Relaxed crystal structures

CsNaAu2 (P4/mmm), relaxed in r2SCAN:
{"group": "P4/mmm", "cell": {"a": 3.838, "c": 7.947}, "sites": [["Cs", "1a", 0, 0, 0], ["Na", "1b", 0, 0, 0.5], ["Au", "2h", 0.5, 0.5, 0.316]]}

CsRb3NaAu5 (P4mm), relaxed in r2SCAN:
{"group": "P4mm", "cell": {"a": 3.979, "c": 20.474}, "sites": [["Na", "1a", 0, 0, 0], ["Rb", "1a", 0, 0, 0.1833], ["Cs", "1a", 0, 0, 0.3974], ["Rb", "1a", 0, 0, 0.6111], ["Rb", "1a", 0, 0, 0.8166], ["Au", "1b", 0.5, 0.5, 0.0706], ["Au", "1b", 0.5, 0.5, 0.2853], ["Au", "1b", 0.5, 0.5, 0.5094], ["Au", "1b", 0.5, 0.5, 0.7136], ["Au", "1b", 0.5, 0.5, 0.9294]]}

CsRb4AgAu4 (P4/mmm), relaxed in r2SCAN:
{"group": "P4/mmm", "cell": {"a": 4.156, "c": 20.795}, "sites": [["Ag", "1c", 0.5, 0.5, 0], ["Rb", "2g", 0, 0, 0.1049], ["Au", "2h", 0.5, 0.5, 0.2007], ["Rb", "2g", 0, 0, 0.298], ["Au", "2h", 0.5, 0.5, 0.3927], ["Cs", "1b", 0, 0, 0.5]]}

Cs4AgAu3 (P4/mmm), relaxed in r2SCAN:
{"group": "P4/mmm", "cell": {"a": 4.303, "c": 34.605}, "sites": [["Cs", "1a", 0, 0, 0], ["Ag", "2h", 0.5, 0.5, 0.0659], ["Cs", "2g", 0, 0, 0.1323], ["Au", "2h", 0.5, 0.5, 0.1929], ["Cs", "2g", 0, 0, 0.2544], ["Au", "2h", 0.5, 0.5, 0.3158], ["Cs", "2g", 0, 0, 0.3772], ["Au", "2h", 0.5, 0.5, 0.4386], ["Cs", "1b", 0, 0, 0.5]]}

Cs7Rb3Ag2Au8 (P4/mmm), no spin, relaxed in r2SCAN:
{"group": "P4/mmm", "cell": {"a": 4.251, "c": 42.454}, "sites": [["Rb", "1a", 0, 0, 0], ["Ag", "2h", 0.5, 0.5, 0.0503], ["Rb", "2g", 0, 0, 0.1001], ["Au", "2h", 0.5, 0.5, 0.1442], ["Cs", "2g", 0, 0, 0.1965], ["Au", "2h", 0.5, 0.5, 0.247], ["Cs", "2g", 0, 0, 0.2977], ["Au", "2h", 0.5, 0.5, 0.3482], ["Cs", "2g", 0, 0, 0.3989], ["Au", "2h", 0.5, 0.5, 0.4494], ["Cs", "1b", 0, 0, 0.5]]}

CsK3Au4 (Pmm2), no spin, relaxed in r2SCAN:
{"group": "Pmm2", "cell": {"a": 4.665, "b": 4.831, "c": 12.229}, "sites": [["Au", "1d", 0.5, 0.5, 0.053], ["Cs", "1a", 0, 0, 0.1448], ["K", "1d", 0.5, 0.5, 0.3717], ["Au", "1a", 0, 0, 0.4442], ["Au", "1b", 0, 0.5, 0.5718], ["K", "1c", 0.5, 0, 0.6437], ["K", "1b", 0, 0.5, 0.8541], ["Au", "1c", 0.5, 0, 0.9204]]}
